Relaxed point defects in CaIn2As2 (R-3m)

Each is one defect in a periodic cell, named by the atoms that it adds and removes. Nearby atoms may have rearranged, and its site needn't be the most stable one. Unless it was free, the lattice is the bulk crystal's, which may come from another functional.

One In vacancy (As20Ca10In19, charge -1), relaxed in r2SCAN:
49
Lattice="4.1809 4.8277 8.8782 10.4522 -3.6207 0 6.2713 6.0346 -8.8782" pbc="T T T"
As 10.432 3.633 -7.074
As 14.644 3.637 -7.064
In 14.587 1.187 -5.875
In 12.53 4.839 -5.851
In 8.357 4.823 -5.826
In 6.322 1.175 -3.086
In 10.447 1.29 -3.069
In 14.648 1.27 -3.078
In 10.405 8.413 -3.1
In 8.362 4.827 -3.029
In 12.545 4.829 -3.045
In 16.729 4.824 -3.039
As 10.429 -1.188 -1.911
As 4.209 2.425 -1.914
As 8.339 2.425 -1.802
As 12.554 2.43 -1.814
As 6.278 6.045 -1.814
As 10.45 6.044 -1.82
As 14.634 6.029 -1.817
As 18.814 6.019 -1.808
Ca 4.203 0 0.002
Ca 8.339 0.012 0.002
Ca 12.558 0.027 0.048
Ca 12.54 7.202 0.012
Ca 10.437 10.836 0.003
Ca 10.444 3.631 0.054
Ca 14.685 3.59 0.103
Ca 6.298 3.718 0.126
Ca 8.325 7.216 0.11
Ca 16.723 7.176 0.072
As 2.07 1.176 1.802
As 6.259 1.211 1.808
As 10.439 1.179 1.81
As 14.647 1.207 1.826
As 8.368 4.832 1.832
As 12.574 4.828 1.841
As 10.471 8.442 1.832
As 16.735 4.745 1.929
In 10.456 -1.207 3.039
In 12.586 2.365 2.989
In 4.149 2.473 2.982
In 8.366 2.475 2.989
In 10.417 5.983 3
In 14.701 6.008 3.013
In 8.407 2.382 5.784
In 12.503 2.376 5.793
In 6.277 6.068 5.97
As 6.269 3.618 6.937
As 10.452 3.606 7.061

One In vacancy (As20Ca10In19, charge -3), relaxed in r2SCAN:
49
Lattice="4.1809 4.8277 8.8782 10.4522 -3.6207 0 6.2713 6.0346 -8.8782" pbc="T T T"
As 10.447 3.626 -7.036
As 14.648 3.615 -7.025
In 14.564 1.155 -5.837
In 8.352 4.809 -5.817
In 12.541 4.836 -5.833
In 6.241 1.227 -3.036
In 10.456 1.173 -3.021
In 14.64 1.165 -3.024
In 8.362 4.818 -3.016
In 12.542 4.817 -3.028
In 16.736 4.837 -3.028
In 10.493 8.468 -3.042
As 10.455 -1.212 -1.792
As 4.186 2.413 -1.796
As 8.357 2.413 -1.815
As 12.553 2.42 -1.81
As 6.272 6.049 -1.827
As 10.445 6.045 -1.817
As 14.63 6.028 -1.815
As 18.824 6.034 -1.815
Ca 4.159 0.022 -0.039
Ca 8.373 -0.01 -0.001
Ca 12.561 -0.026 -0.003
Ca 10.456 3.621 0.046
Ca 16.73 7.222 0.037
Ca 12.541 7.254 0.004
Ca 14.675 3.586 0.11
Ca 6.252 3.664 0.078
Ca 8.319 7.214 0.098
As 6.264 1.198 1.831
As 14.611 1.191 1.792
As 8.379 4.813 1.782
As 16.732 4.827 1.798
As 10.45 8.443 1.845
As 2.089 1.179 1.861
As 10.445 1.197 1.852
As 12.566 4.834 1.856
In 10.458 -1.197 3.049
In 12.606 2.374 3.027
In 4.18 2.494 3.021
In 8.353 2.487 3.021
In 10.387 5.979 3.029
In 14.713 5.985 3.04
In 6.279 6.055 5.248
In 8.324 2.427 5.838
In 12.574 2.444 5.844
As 6.269 3.642 7.071
As 10.44 3.619 7.055
Ca 4.21 4.84 8.851

One In vacancy (As20Ca10In19, charge -2, atomic moments summing to 0.5 μB), relaxed in r2SCAN:
49
Lattice="4.1809 4.8277 8.8782 10.4522 -3.6207 0 6.2713 6.0346 -8.8782" pbc="T T T"
As 10.438 3.63 -7.056
As 14.647 3.626 -7.046
In 14.58 1.171 -5.854
In 8.354 4.816 -5.82
In 12.534 4.839 -5.845
In 6.279 1.205 -3.06
In 10.457 8.444 -3.068
In 10.449 1.226 -3.042
In 14.646 1.212 -3.047
In 8.364 4.823 -3.02
In 12.545 4.821 -3.036
In 16.733 4.833 -3.033
As 10.456 -1.209 -1.854
As 4.182 2.409 -1.858
As 8.349 2.42 -1.807
As 12.552 2.424 -1.81
As 6.275 6.047 -1.82
As 10.45 6.045 -1.818
As 14.632 6.028 -1.814
As 18.82 6.028 -1.812
Ca 4.177 0.012 -0.018
Ca 8.361 -0.002 -0.007
Ca 12.558 -0.005 0.023
Ca 12.541 7.232 0.002
Ca 10.448 3.628 0.052
Ca 14.678 3.59 0.108
Ca 6.271 3.688 0.096
Ca 8.323 7.216 0.104
Ca 16.726 7.196 0.057
As 2.081 1.178 1.836
As 6.262 1.203 1.813
As 10.44 1.189 1.831
As 14.631 1.2 1.811
As 8.369 4.822 1.807
As 12.568 4.834 1.848
As 10.462 8.442 1.837
As 16.733 4.782 1.872
In 10.456 -1.201 3.045
In 12.595 2.371 3.007
In 4.169 2.482 3.004
In 8.355 2.48 3.005
In 10.4 5.981 3.014
In 14.703 5.998 3.028
In 6.28 6.063 5.595
In 8.363 2.403 5.814
In 12.538 2.414 5.819
As 6.273 3.643 7.007
As 10.446 3.614 7.06
Ca 4.194 4.823 8.863

One As vacancy (As19Ca10In20, charge +1), loosely relaxed in r2SCAN:
49
Lattice="4.1809 4.8277 8.8782 10.4522 -3.6207 0 6.2713 6.0346 -8.8782" pbc="T T T"
As 14.61 3.609 -7.084
As 10.422 3.635 -7.042
In 14.675 1.23 -5.823
In 8.352 4.85 -5.764
In 12.528 4.796 -5.832
In 16.702 4.693 -3.087
In 10.455 8.458 -3.061
In 6.299 1.211 -3.038
In 10.479 1.217 -3.045
In 14.902 1.34 -3.004
In 12.463 4.802 -3.046
In 8.045 4.983 -2.942
As 4.231 2.498 -1.859
As 14.624 5.968 -1.876
As 18.759 5.963 -1.854
As 10.441 -1.221 -1.847
As 12.638 2.398 -1.829
As 8.369 2.471 -1.812
As 10.357 6.056 -1.841
Ca 4.192 -0.001 -0.016
Ca 8.358 -0.02 -0.032
Ca 12.553 -0.011 -0.013
Ca 10.469 3.628 -0.012
Ca 16.697 7.228 -0.016
Ca 12.548 7.253 -0.022
Ca 6.293 3.502 0.063
Ca 14.548 3.68 0.092
Ca 8.461 7.305 0.095
As 2.105 1.191 1.796
As 6.272 1.172 1.833
As 10.45 1.177 1.843
As 14.667 1.215 1.782
As 8.355 4.83 1.79
As 16.74 4.835 1.844
As 10.485 8.457 1.828
As 12.529 4.835 1.851
In 10.446 -1.267 2.979
In 4.18 2.414 3.025
In 8.357 2.406 3.02
In 12.553 2.392 3.021
In 6.277 6.035 3.039
In 10.433 6.05 3.049
In 14.63 6.057 3.044
In 8.376 2.4 5.806
In 12.523 2.378 5.813
In 6.3 6.077 5.821
As 6.284 3.64 7.028
As 10.448 3.609 7.026
Ca 4.191 4.816 8.86

One As vacancy (As19Ca10In20, charge -1), relaxed in r2SCAN:
49
Lattice="4.1809 4.8277 8.8782 10.4522 -3.6207 0 6.2713 6.0346 -8.8782" pbc="T T T"
As 10.428 3.634 -7.08
As 14.623 3.629 -7.062
In 8.379 4.847 -5.754
In 12.531 4.796 -5.825
In 14.706 1.27 -5.732
In 6.292 1.191 -3.055
In 10.555 1.181 -3.066
In 10.393 8.448 -3.073
In 12.452 4.82 -3.022
In 15.303 1.462 -2.924
In 7.923 4.747 -2.941
In 16.491 4.461 -2.781
As 10.46 -1.227 -1.863
As 12.715 2.374 -1.881
As 4.231 2.484 -1.871
As 10.249 6.021 -1.9
As 18.728 5.999 -1.872
As 8.439 2.301 -1.836
As 14.509 6.133 -1.82
Ca 10.485 3.595 -0.061
Ca 10.437 -3.615 0
Ca 4.168 0.012 -0.02
Ca 8.395 -0.041 -0.003
Ca 12.567 -0.007 -0.02
Ca 6.326 3.478 -0.017
Ca 14.597 3.73 -0.007
Ca 8.395 7.337 0.024
Ca 12.473 7.269 -0.023
Ca 16.698 7.26 -0.024
As 14.69 1.233 1.743
As 8.354 4.839 1.74
As 2.072 1.212 1.823
As 6.282 1.182 1.823
As 10.471 1.182 1.835
As 12.532 4.841 1.812
As 10.457 8.471 1.799
As 16.769 4.865 1.859
In 4.177 2.425 3.002
In 8.379 2.424 3.013
In 12.566 2.408 3.002
In 6.29 6.049 3.022
In 10.43 6.068 3.015
In 14.633 6.062 3.022
In 10.44 -1.221 3.217
In 8.328 2.445 5.811
In 12.533 2.37 5.804
In 6.31 6.074 5.816
As 10.445 3.614 7.015
As 6.233 3.657 7.006

One As vacancy (As19Ca10In20, charge -3), relaxed in r2SCAN:
49
Lattice="4.1809 4.8277 8.8782 10.4522 -3.6207 0 6.2713 6.0346 -8.8782" pbc="T T T"
As 10.46 3.62 -7.101
As 14.634 3.607 -7.069
In 12.554 4.792 -5.847
In 14.637 1.204 -5.669
In 8.389 4.823 -5.671
In 16.719 4.71 -5.591
In 6.253 1.24 -3.065
In 10.45 1.261 -3.073
In 10.428 8.424 -3.053
In 12.547 4.841 -3.029
In 15.088 1.482 -2.771
In 7.907 5.104 -2.798
In 16.734 4.222 -2.667
As 10.473 -1.171 -1.874
As 8.355 2.388 -1.858
As 14.647 6.087 -1.874
As 4.147 2.382 -1.829
As 12.489 2.425 -1.821
As 10.46 6.026 -1.84
As 18.856 6.098 -1.849
Ca 6.262 3.551 -0.109
Ca 10.428 3.611 -0.056
Ca 14.588 3.662 -0.119
Ca 16.731 7.222 -0.066
Ca 8.43 7.326 -0.076
Ca 10.451 -3.601 0.003
Ca 4.155 -0.019 -0.029
Ca 8.38 -0.016 -0.017
Ca 12.538 -0.007 -0.036
Ca 12.535 7.26 -0.049
As 14.658 1.212 1.748
As 8.329 4.845 1.73
As 2.084 1.192 1.799
As 6.273 1.202 1.799
As 12.532 4.827 1.792
As 16.73 4.812 1.756
As 10.469 8.484 1.79
As 10.455 1.128 1.882
In 4.153 2.4 3.005
In 8.367 2.424 3.006
In 12.546 2.409 2.998
In 14.652 6.039 2.994
In 6.261 6.055 3.002
In 10.426 6.086 2.99
In 8.361 2.423 5.811
In 12.584 2.41 5.803
In 6.282 6.05 5.808
As 6.26 3.635 6.985
As 10.469 3.634 6.998

One As vacancy (As19Ca10In20, charge -2, atomic moments summing to 0.5 μB), relaxed in r2SCAN:
49
Lattice="4.1809 4.8277 8.8782 10.4522 -3.6207 0 6.2713 6.0346 -8.8782" pbc="T T T"
As 10.437 3.629 -7.083
As 14.632 3.621 -7.065
In 12.543 4.792 -5.838
In 14.671 1.235 -5.724
In 8.372 4.838 -5.699
In 6.279 1.214 -3.06
In 10.497 1.225 -3.066
In 10.417 8.44 -3.062
In 12.504 4.836 -3.028
In 15.15 1.435 -2.87
In 7.882 4.954 -2.843
In 16.636 4.331 -2.695
As 10.472 -1.196 -1.866
As 10.363 6.026 -1.872
As 18.804 6.063 -1.86
As 4.188 2.419 -1.848
As 8.395 2.355 -1.846
As 12.594 2.404 -1.847
As 14.585 6.108 -1.85
Ca 6.295 3.513 -0.06
Ca 10.461 3.601 -0.058
Ca 14.597 3.696 -0.063
Ca 10.446 -3.608 -0.001
Ca 4.16 -0.007 -0.022
Ca 8.389 -0.025 -0.012
Ca 12.554 -0.009 -0.029
Ca 16.714 7.244 -0.045
Ca 8.403 7.326 -0.048
Ca 12.505 7.263 -0.042
As 14.674 1.221 1.744
As 8.343 4.842 1.733
As 2.078 1.201 1.812
As 6.279 1.19 1.809
As 12.534 4.836 1.799
As 16.748 4.839 1.803
As 10.462 8.474 1.79
As 10.465 1.15 1.863
In 4.165 2.409 3.002
In 8.374 2.424 3.007
In 12.556 2.411 2.998
In 6.277 6.052 3.008
In 10.429 6.078 3
In 14.643 6.051 3.008
In 10.448 -1.278 3.268
In 8.349 2.434 5.809
In 12.565 2.4 5.803
In 6.295 6.058 5.81
As 6.252 3.645 6.996
As 10.46 3.624 7.008

One As vacancy (As19Ca10In20, charge -4, atomic moments summing to 0.4 μB), relaxed in r2SCAN:
49
Lattice="4.1809 4.8277 8.8782 10.4522 -3.6207 0 6.2713 6.0346 -8.8782" pbc="T T T"
Ca 16.723 2.419 -8.867
As 10.482 3.612 -7.121
As 14.649 3.606 -7.072
In 12.567 4.795 -5.862
In 8.398 4.816 -5.653
In 14.617 1.196 -5.642
In 6.248 1.248 -3.058
In 10.449 1.264 -3.07
In 12.55 4.84 -3.035
In 10.42 8.416 -3.048
In 15.149 1.516 -2.757
In 7.864 5.135 -2.774
In 16.734 4.171 -2.694
As 10.469 -1.181 -1.885
As 8.348 2.38 -1.851
As 14.652 6.063 -1.855
As 4.144 2.381 -1.818
As 12.509 2.424 -1.837
As 10.461 6.03 -1.834
As 18.854 6.083 -1.834
Ca 6.26 3.616 -0.115
Ca 10.437 3.63 -0.084
Ca 14.625 3.625 -0.117
Ca 16.741 7.21 -0.063
Ca 8.386 7.289 -0.064
Ca 4.151 -0.014 -0.021
Ca 8.379 -0.009 -0.013
Ca 12.533 -0.004 -0.042
Ca 12.537 7.256 -0.036
As 16.713 4.81 1.743
As 2.074 1.191 1.796
As 6.274 1.214 1.801
As 10.456 1.201 1.777
As 14.631 1.197 1.771
As 8.342 4.832 1.758
As 12.538 4.828 1.796
As 10.463 8.479 1.794
In 4.135 2.39 3.012
In 8.383 2.424 3.007
In 12.525 2.409 2.997
In 14.659 6.044 2.991
In 6.255 6.055 2.98
In 10.433 6.086 2.998
In 10.445 -1.239 3.277
In 8.371 2.389 5.82
In 12.564 2.394 5.811
In 6.29 6.048 5.798
As 6.264 3.627 6.977
As 10.46 3.633 7.008

One interstitial Ca atom (As20Ca11In20, charge +2), relaxed in r2SCAN:
51
Lattice="4.1809 4.8277 8.8782 10.4522 -3.6207 0 6.2713 6.0346 -8.8782" pbc="T T T"
As 14.512 3.514 -7.209
As 10.427 3.632 -7.108
In 14.595 1.142 -5.867
In 16.404 4.608 -5.891
In 8.334 4.805 -5.866
In 12.506 4.77 -5.878
In 6.274 1.243 -3.072
In 10.468 1.233 -3.076
In 14.615 1.184 -3.072
In 8.348 4.808 -3.085
In 12.52 4.792 -3.087
In 16.55 4.718 -3.024
In 10.606 8.355 -3.015
As 18.799 6.031 -2.043
As 14.567 6.043 -1.865
As 10.506 -1.187 -1.847
As 4.186 2.418 -1.831
As 8.372 2.415 -1.85
As 12.548 2.415 -1.842
As 6.25 5.99 -1.83
As 10.441 5.99 -1.85
Ca 8.439 -0.009 -0.076
Ca 16.639 7.211 -0.109
Ca 12.516 7.306 -0.069
Ca 4.176 0.019 -0.007
Ca 12.575 0.007 -0.031
Ca 6.28 3.614 -0.015
Ca 10.45 3.601 -0.017
Ca 14.623 3.605 -0.02
Ca 8.353 7.225 -0.047
As 6.417 1.125 1.718
As 12.541 4.982 1.727
As 8.374 4.823 1.786
As 16.705 4.81 1.757
As 10.426 8.475 1.752
As 2.098 1.25 1.916
As 10.532 1.164 1.915
As 14.604 1.165 1.918
In 4.509 2.229 3.011
In 8.419 2.43 3.02
In 12.568 2.782 3.001
In 6.287 6.036 2.998
In 10.412 6.099 3.014
In 14.67 6.08 3.012
Ca 12.531 -0.001 3.922
In 8.387 2.427 5.796
In 6.313 6.06 5.776
In 12.552 2.601 5.862
As 6.309 3.66 7.023
As 10.437 3.661 7.043
Ca 4.209 4.835 8.824

One interstitial Ca atom (As20Ca11In20, charge +1, atomic moments summing to 0.5 μB), relaxed in r2SCAN:
51
Lattice="4.1809 4.8277 8.8782 10.4522 -3.6207 0 6.2713 6.0346 -8.8782" pbc="T T T"
As 14.499 3.535 -7.216
As 10.423 3.648 -7.095
In 14.607 1.171 -5.875
In 12.509 4.798 -5.874
In 8.337 4.856 -5.862
In 6.272 1.234 -3.067
In 10.472 1.222 -3.073
In 14.632 1.189 -3.073
In 8.359 4.811 -3.074
In 12.513 4.796 -3.075
In 16.593 4.693 -3.007
In 10.57 8.317 -3.015
As 18.805 6.032 -1.966
As 8.374 2.408 -1.852
As 14.581 6.028 -1.858
As 10.5 -1.202 -1.849
As 4.179 2.412 -1.84
As 12.556 2.405 -1.849
As 6.263 5.965 -1.796
As 10.439 5.97 -1.798
Ca 8.439 -0.018 -0.097
Ca 16.64 7.213 -0.101
Ca 12.524 7.302 -0.062
Ca 4.161 0.017 -0.015
Ca 12.569 0.013 -0.037
Ca 6.289 3.604 -0.014
Ca 10.461 3.591 -0.008
Ca 14.627 3.607 -0.024
Ca 8.356 7.23 -0.019
As 6.415 1.129 1.68
As 12.551 4.973 1.736
As 14.606 1.198 1.844
As 8.381 4.829 1.793
As 16.712 4.821 1.765
As 10.44 8.484 1.764
As 10.526 1.201 1.857
As 2.077 1.282 1.894
In 10.1 -1.357 2.987
In 4.51 2.262 2.98
In 8.414 2.42 3.003
In 12.571 2.746 2.985
In 6.274 6.029 2.985
In 10.426 6.097 3.017
In 14.669 6.086 3.014
Ca 12.538 -0.022 3.942
In 8.376 2.405 5.788
In 6.303 6.044 5.77
In 12.541 2.561 5.873
As 6.296 3.64 7.016
As 10.426 3.649 7.038
Ca 4.202 4.831 8.828

One interstitial In atom (As20Ca10In21, charge +1), loosely relaxed in r2SCAN:
51
Lattice="4.1809 4.8277 8.8782 10.4522 -3.6207 0 6.2713 6.0346 -8.8782" pbc="T T T"
As 14.548 3.57 -7.157
As 10.439 3.621 -7.09
In 14.608 1.186 -5.871
In 8.336 4.798 -5.883
In 12.517 4.801 -5.87
In 6.267 1.227 -3.078
In 10.472 1.227 -3.075
In 14.621 1.193 -3.076
In 8.349 4.822 -3.099
In 12.525 4.806 -3.077
In 16.566 4.73 -3.022
In 10.607 8.354 -3.021
As 8.365 2.417 -1.873
As 10.506 -1.186 -1.841
As 4.181 2.416 -1.85
As 12.55 2.419 -1.846
As 6.262 5.991 -1.834
As 10.432 5.988 -1.839
As 18.8 6.042 -1.829
As 14.578 6.057 -1.85
Ca 8.411 0.001 -0.074
Ca 4.188 0.012 -0.007
Ca 12.573 0.006 -0.021
Ca 6.294 3.605 -0.039
Ca 10.434 3.606 -0.035
Ca 14.634 3.621 -0.031
Ca 8.349 7.216 -0.018
Ca 16.661 7.226 -0.047
Ca 12.514 7.283 -0.044
As 6.363 1.151 1.733
As 12.546 4.928 1.747
As 2.087 1.171 1.799
As 10.463 1.203 1.792
As 14.665 1.199 1.783
As 8.37 4.819 1.794
As 16.711 4.822 1.782
As 10.425 8.453 1.773
In 12.561 2.604 2.947
In 10.289 -1.33 2.956
In 4.349 2.306 2.962
In 8.393 2.415 3.002
In 6.28 6.037 2.99
In 10.429 6.061 3.011
In 14.649 6.055 3.018
In 12.545 0.005 4.195
In 8.388 2.423 5.785
In 6.299 6.046 5.775
In 12.552 2.606 5.852
As 6.319 3.65 7.024
As 10.433 3.652 7.048
Ca 4.2 4.821 8.837

One interstitial In atom (As20Ca10In21, charge +3), relaxed in r2SCAN:
51
Lattice="4.1809 4.8277 8.8782 10.4522 -3.6207 0 6.2713 6.0346 -8.8782" pbc="T T T"
As 10.435 3.63 -7.07
As 14.603 3.596 -7.024
In 14.613 1.155 -5.832
In 8.338 4.799 -5.838
In 12.508 4.79 -5.817
In 10.468 1.245 -3.061
In 14.607 1.173 -3.052
In 6.264 1.253 -3.059
In 8.363 4.81 -3.069
In 12.535 4.782 -3.049
In 16.598 4.758 -2.908
In 10.592 8.379 -2.915
As 10.497 -1.193 -1.871
As 6.267 5.998 -1.86
As 4.185 2.408 -1.802
As 8.364 2.416 -1.846
As 12.549 2.411 -1.818
As 10.459 6.008 -1.837
As 14.586 6.058 -1.848
As 18.81 6.036 -1.674
Ca 8.363 0.016 -0.054
Ca 0.049 0.01 0.018
Ca 4.209 0.013 0.022
Ca 12.567 0.009 -0.034
Ca 6.3 3.596 -0.02
Ca 10.433 3.601 -0.028
Ca 14.623 3.618 -0.006
Ca 8.355 7.188 0.035
Ca 16.654 7.247 0.023
Ca 12.534 7.267 0.038
As 2.099 1.186 1.805
As 10.421 1.218 1.762
As 14.675 1.218 1.778
As 8.359 4.818 1.812
As 16.707 4.827 1.795
As 10.443 8.449 1.809
As 6.321 1.178 1.876
As 12.523 4.843 1.878
In 10.384 -1.224 2.903
In 4.253 2.396 2.905
In 12.54 2.442 2.905
In 8.386 2.447 3.04
In 6.292 6.06 3.022
In 10.402 6.059 3.049
In 14.654 6.05 3.042
In 12.549 -0.027 4.453
In 8.38 2.421 5.804
In 6.326 6.05 5.797
In 12.548 2.532 5.986
As 6.317 3.638 7.034
As 10.425 3.647 7.035

One interstitial In atom (As20Ca10In21, charge -1), relaxed in r2SCAN:
51
Lattice="4.1809 4.8277 8.8782 10.4522 -3.6207 0 6.2713 6.0346 -8.8782" pbc="T T T"
As 14.667 3.589 -7.151
As 10.434 3.601 -7.047
In 12.638 4.734 -5.879
In 14.613 1.232 -5.847
In 8.299 4.787 -5.847
In 10.6 6.811 -5.206
In 12.523 4.842 -3.058
In 6.261 1.244 -3.044
In 10.427 1.24 -3.038
In 14.622 1.261 -3.048
In 8.352 4.871 -3.042
In 16.714 4.862 -3.019
In 10.538 8.531 -2.866
As 4.165 2.464 -1.851
As 10.456 -1.177 -1.826
As 12.513 2.439 -1.825
As 8.336 2.452 -1.821
As 6.253 6.064 -1.809
As 14.604 6.086 -1.843
As 10.431 6.015 -1.715
As 18.758 6.108 -1.724
Ca 0.021 0.019 -0.022
Ca 8.387 0.013 -0.036
Ca 12.53 0.034 0.002
Ca 6.227 3.642 0.044
Ca 10.391 3.635 0.026
Ca 14.597 3.693 -0.022
Ca 8.307 7.259 0.023
Ca 12.541 7.3 -0.025
Ca 16.668 7.274 0.024
Ca 4.22 0.092 0.063
As 6.353 1.173 1.722
As 14.599 1.33 1.714
As 2.05 1.211 1.79
As 10.429 1.264 1.82
As 8.319 4.857 1.848
As 12.499 4.968 1.764
As 10.393 8.462 1.785
As 16.699 4.852 1.852
In 10.394 -1.198 3.045
In 8.299 2.423 3.014
In 12.497 2.622 2.99
In 6.184 6.03 3.024
In 10.4 6.087 3.038
In 14.602 6.044 3.053
In 13.234 -0.175 3.686
In 8.37 2.454 5.807
In 12.522 2.481 5.825
In 6.269 6.068 5.818
As 6.372 3.707 7.135
As 10.426 3.663 7.056

One interstitial In atom (As20Ca10In21, charge -3), relaxed in r2SCAN:
51
Lattice="4.1809 4.8277 8.8782 10.4522 -3.6207 0 6.2713 6.0346 -8.8782" pbc="T T T"
As 14.624 3.566 -7.203
As 10.381 3.617 -7.056
In 14.638 1.278 -5.876
In 12.553 4.71 -5.855
In 8.313 4.893 -5.844
In 6.309 1.199 -3.051
In 10.474 1.214 -3.053
In 14.673 1.29 -3.072
In 16.911 4.771 -2.961
In 8.384 4.884 -3.034
In 12.554 4.872 -3.033
In 10.442 8.622 -3.022
As 10.504 -1.223 -1.87
As 8.376 2.435 -1.85
As 4.21 2.459 -1.901
As 12.553 2.414 -1.827
As 6.284 5.973 -1.705
As 10.439 6.067 -1.748
As 14.637 6.052 -1.742
As 18.861 6.123 -1.54
Ca 8.488 -0.035 -0.082
Ca 12.526 7.304 -0.058
Ca 12.58 -0.002 -0.011
Ca 4.287 0.051 -0.032
Ca 14.627 3.629 0.032
Ca 10.433 3.669 -0.041
Ca 0.11 0.052 0.1
Ca 6.225 3.611 0.068
Ca 8.351 7.266 0.052
Ca 16.671 7.272 0.062
As 6.458 1.156 1.602
As 2.234 1.194 1.721
As 10.529 1.309 1.717
As 12.525 4.968 1.736
As 14.592 1.234 1.806
As 8.361 4.878 1.823
As 10.432 8.453 1.842
As 16.713 4.842 1.87
In 8.358 2.43 2.982
In 12.577 2.605 2.991
In 6.195 5.999 3.004
In 10.444 6.059 3.041
In 14.607 6.053 3.034
In 4.436 0.959 3.509
In 9.181 -0.508 3.574
In 12.562 -0.397 3.632
In 12.571 2.342 5.807
In 8.383 2.382 5.811
In 6.321 6.032 5.791
As 10.484 3.609 7.013
As 6.352 3.673 7.083

One interstitial In atom (As20Ca10In21, charge +2, atomic moments summing to 0.6 μB), loosely relaxed in r2SCAN:
51
Lattice="4.1809 4.8277 8.8782 10.4522 -3.6207 0 6.2713 6.0346 -8.8782" pbc="T T T"
As 10.435 3.625 -7.101
As 14.575 3.577 -7.118
In 14.609 1.167 -5.873
In 8.338 4.799 -5.879
In 12.513 4.787 -5.864
In 6.266 1.24 -3.084
In 10.469 1.235 -3.086
In 14.612 1.184 -3.084
In 8.354 4.812 -3.101
In 12.529 4.792 -3.082
In 16.576 4.743 -2.996
In 10.606 8.362 -3
As 10.5 -1.187 -1.87
As 8.365 2.416 -1.873
As 6.262 5.996 -1.866
As 10.445 5.998 -1.858
As 14.58 6.055 -1.868
As 4.183 2.414 -1.841
As 12.548 2.414 -1.849
As 18.806 6.041 -1.793
Ca 8.391 0.007 -0.079
Ca 4.197 0.013 -0.009
Ca 12.57 0.008 -0.037
Ca 6.297 3.602 -0.043
Ca 10.434 3.602 -0.044
Ca 14.628 3.615 -0.032
Ca 8.352 7.206 -0.018
Ca 16.655 7.234 -0.038
Ca 12.524 7.276 -0.024
As 2.092 1.184 1.792
As 6.349 1.16 1.786
As 10.447 1.207 1.769
As 14.665 1.205 1.777
As 8.365 4.823 1.783
As 16.709 4.824 1.766
As 12.535 4.889 1.792
As 10.434 8.453 1.77
In 10.325 -1.281 2.919
In 4.312 2.345 2.92
In 12.548 2.533 2.918
In 8.392 2.437 3.005
In 6.287 6.052 2.99
In 10.415 6.064 3.012
In 14.655 6.056 3.01
In 12.549 -0.013 4.292
In 8.384 2.423 5.779
In 6.311 6.052 5.772
In 12.55 2.578 5.886
As 6.317 3.645 7.012
As 10.429 3.651 7.027
Ca 4.215 4.83 8.843

One interstitial In atom (As20Ca10In21, charge -2, atomic moments summing to 0.5 μB), relaxed in r2SCAN:
51
Lattice="4.1809 4.8277 8.8782 10.4522 -3.6207 0 6.2713 6.0346 -8.8782" pbc="T T T"
As 14.622 3.556 -7.187
As 10.385 3.639 -7.07
In 14.632 1.259 -5.871
In 12.555 4.721 -5.867
In 8.32 4.893 -5.84
In 10.477 1.237 -3.053
In 14.666 1.289 -3.073
In 6.31 1.212 -3.049
In 8.386 4.88 -3.028
In 12.548 4.882 -3.03
In 10.412 8.588 -3.013
In 16.876 4.835 -2.933
As 10.515 -1.205 -1.873
As 4.213 2.463 -1.896
As 8.379 2.44 -1.839
As 12.555 2.434 -1.827
As 6.284 6.021 -1.748
As 10.439 6.069 -1.749
As 14.628 6.056 -1.731
As 18.865 6.137 -1.562
Ca 4.281 0.041 -0.069
Ca 8.489 -0.05 -0.09
Ca 12.595 0.007 -0.035
Ca 6.238 3.633 0.04
Ca 10.439 3.65 -0.003
Ca 14.627 3.618 0.047
Ca 12.518 7.287 -0.021
Ca 0.098 0.051 0.097
Ca 8.351 7.271 0.057
Ca 16.668 7.275 0.061
As 6.469 1.154 1.588
As 2.241 1.178 1.7
As 14.601 1.197 1.817
As 10.543 1.26 1.759
As 8.36 4.864 1.826
As 12.532 4.926 1.791
As 16.709 4.836 1.865
As 10.441 8.453 1.852
In 8.364 2.421 2.992
In 12.597 2.556 3.007
In 6.198 5.994 3.006
In 10.438 6.057 3.049
In 14.619 6.072 3.034
In 4.464 1.066 3.428
In 9.181 -0.531 3.559
In 12.536 -0.464 3.617
In 8.369 2.383 5.818
In 12.583 2.38 5.834
In 6.325 6.041 5.787
As 10.478 3.616 7.009
As 6.311 3.659 7.054

One interstitial As atom (As21Ca10In20, charge +1), relaxed in r2SCAN:
51
Lattice="4.1809 4.8277 8.8782 10.4522 -3.6207 0 6.2713 6.0346 -8.8782" pbc="T T T"
As 10.443 3.614 -7.062
As 14.569 3.609 -7.097
In 8.35 4.831 -5.861
In 14.624 1.218 -5.823
In 12.496 4.816 -5.829
In 6.279 1.256 -3.055
In 8.349 4.92 -3.079
In 10.453 1.241 -3.041
In 14.615 1.185 -3.031
In 16.474 4.737 -2.995
In 12.511 4.807 -3.043
In 10.695 8.314 -2.925
As 8.362 2.468 -1.857
As 18.808 6.035 -1.936
As 10.471 -1.177 -1.811
As 4.171 2.409 -1.808
As 12.55 2.429 -1.821
As 6.237 6.016 -1.79
As 14.545 6.103 -1.811
As 10.452 5.975 -1.749
Ca 8.387 0.047 -0.069
Ca 10.452 -3.599 -0.014
Ca 4.218 0.017 0.031
Ca 12.555 0.03 -0.022
Ca 6.295 3.627 -0.028
Ca 10.458 3.621 0.02
Ca 14.61 3.677 0.002
Ca 8.342 7.255 0.007
Ca 16.68 7.267 -0.047
Ca 12.512 7.239 0.087
As 6.338 1.199 1.829
As 10.458 1.255 1.79
As 14.663 1.3 1.757
As 8.357 4.853 1.816
As 16.733 4.876 1.799
As 10.428 8.475 1.806
As 2.091 1.234 1.854
As 12.543 4.82 1.862
In 4.347 2.564 2.902
In 10.275 -1.12 2.952
In 8.398 2.468 3.04
In 6.289 6.095 3.02
In 10.447 6.057 3.037
In 12.556 2.377 3.073
In 14.632 6.032 3.053
As 2.163 2.455 4.495
In 8.422 2.466 5.823
In 6.269 6.085 5.809
In 12.561 2.475 5.851
As 6.334 3.677 7.065
As 10.466 3.675 7.06
